Relaxed structures from a DFT study of these cases:
- solid Ir(nbd)(C5H5); molecular crystal, 8 formula units per primitive cell, hypothetical packing copied from the Co analogue, an ordered model of a disordered crystal
- gaseous Ir(nbd)(C5H5); 8 formula units per primitive cell, hypothetical packing copied from the Co analogue, an ordered model of a disordered crystal

They can include metastable forms, forms that only their symmetry keeps from distorting, and reference structures, such as a clean host or a free molecule. Many lattices were held, and may come from another functional.

The crystal (IrC12H13), relaxed in rev-vdW-DF2 with the lattice free:
{"group": "C2/c", "cell": {"a": 35.228, "b": 5.756, "c": 24.388, "beta": 131.76}, "sites": [["C", "8f", 0.002, 0.2696, 0.3417], ["C", "8f", 0.0093, 0.0002, 0.9193], ["C", "8f", 0.0168, 0.1086, 0.6513], ["C", "8f", 0.0217, 0.2319, 0.415], ["C", "8f", 0.0222, 0.0617, 0.1996], ["C", "8f", 0.0795, 0.4786, 0.5913], ["C", "8f", 0.0899, 0.2708, 0.8662], ["C", "8f", 0.1004, 0.2495, 0.62], ["C", "8f", 0.1078, 0.3238, 0.9381], ["C", "8f", 0.1119, 0.3995, 0.0843], ["C", "8f", 0.1234, 0.0975, 0.4057], ["C", "8f", 0.1325, 0.1249, 0.8805], ["C", "8f", 0.1411, 0.0447, 0.4772], ["C", "8f", 0.1456, 0.2293, 0.2601], ["C", "8f", 0.1461, 0.2314, 0.6332], ["C", "8f", 0.154, 0.4485, 0.6127], ["C", "8f", 0.1543, 0.4591, 0.2899], ["C", "8f", 0.1605, 0.2077, 0.9932], ["C", "8f", 0.1809, 0.2268, 0.9537], ["C", "8f", 0.1983, 0.1115, 0.3094], ["C", "8f", 0.2121, 0.4741, 0.3562], ["C", "8f", 0.2198, 0.2536, 0.2815], ["C", "8f", 0.2255, 0.2219, 0.3855], ["C", "8f", 0.2286, 0.4839, 0.3114], ["H", "8f", 0.0061, 0.4291, 0.322], ["H", "8f", 0.0177, 0.0794, 0.9668], ["H", "8f", 0.0329, 0.2829, 0.6669], ["H", "8f", 0.0402, 0.0361, 0.2567], ["H", "8f", 0.0424, 0.3581, 0.4596], ["H", "8f", 0.0444, 0.4547, 0.0754], ["H", "8f", 0.0627, 0.3748, 0.8165], ["H", "8f", 0.0846, 0.1147, 0.631], ["H", "8f", 0.0965, 0.474, 0.9516], ["H", "8f", 0.1051, 0.2289, 0.06], ["H", "8f", 0.1097, 0.1346, 0.2278], ["H", "8f", 0.1199, 0.2706, 0.3845], ["H", "8f", 0.1261, 0.434, 0.7837], ["H", "8f", 0.1317, 0.1048, 0.835], ["H", "8f", 0.1532, 0.1702, 0.5197], ["H", "8f", 0.171, 0.0803, 0.656], ["H", "8f", 0.1854, 0.2646, 0.0507], ["H", "8f", 0.1855, 0.486, 0.6155], ["H", "8f", 0.1884, 0.4083, 0.9486], ["H", "8f", 0.1984, 0.078, 0.8048], ["H", "8f", 0.2083, 0.171, 0.4085], ["H", "8f", 0.2149, 0.1187, 0.9792], ["H", "8f", 0.2252, 0.3838, 0.8952], ["H", "8f", 0.2332, 0.3115, 0.5738], ["H", "8f", 0.2397, 0.1761, 0.2659], ["H", "8f", 0.244, 0.1098, 0.1782], ["Ir", "8f", 0.0611, 0.0218, 0.8953], ["Ir", "8f", 0.1553, 0.4674, 0.2032]]}

A free molecule (12 C, 13 H and 1 Ir atoms), relaxed in rev-vdW-DF2:
26
pbc="F F F"
H 2.852 1.462 -1.937
H 1.878 2.902 -1.44
H 2.666 1.542 0.756
H 0.339 1.229 -2.898
H 0.162 2.17 1.33
H 2.324 -1.027 0.227
H -1.291 1.982 -0.956
H 0.875 -1.222 -2.061
H -3.192 0.191 1.172
H -1.419 -0.351 3.149
H -2.879 -1.676 -0.785
H 0.035 -2.502 2.407
H -0.829 -3.303 -0.033
C 1.954 1.803 -1.395
C 1.879 1.254 0.048
C 0.664 1.09 -1.86
C 0.427 1.576 0.455
C 1.666 -0.256 -0.178
C -0.346 1.472 -0.759
C 0.893 -0.361 -1.391
C -2.455 -0.608 1.162
C -1.528 -0.908 2.222
C -2.287 -1.588 0.122
C -0.763 -2.04 1.831
C -1.209 -2.451 0.526
Ir -0.414 -0.379 0.286

A free molecule (12 C, 13 H and 1 Ir atoms), relaxed in rev-vdW-DF2:
26
pbc="F F F"
H 2.8 1.467 -2.011
H 1.954 2.908 -1.318
H 2.805 1.307 0.685
H 0.218 1.464 -2.801
H 0.391 2.024 1.495
H 2.266 -1.178 -0.041
H -1.226 2.125 -0.685
H 0.651 -1.08 -2.222
H -3.254 -1.003 -0.436
H -2.785 0.363 1.874
H -1.494 -3.064 -0.539
H -0.802 -0.92 3.223
H 0 -3.018 1.714
C 1.965 1.806 -1.376
C 1.954 1.131 0.015
C 0.603 1.213 -1.805
C 0.557 1.495 0.555
C 1.632 -0.338 -0.328
C -0.303 1.547 -0.604
C 0.774 -0.286 -1.484
C -2.494 -1.236 0.305
C -2.238 -0.509 1.525
C -1.576 -2.331 0.261
C -1.199 -1.199 2.251
C -0.786 -2.31 1.46
Ir -0.414 -0.379 0.286
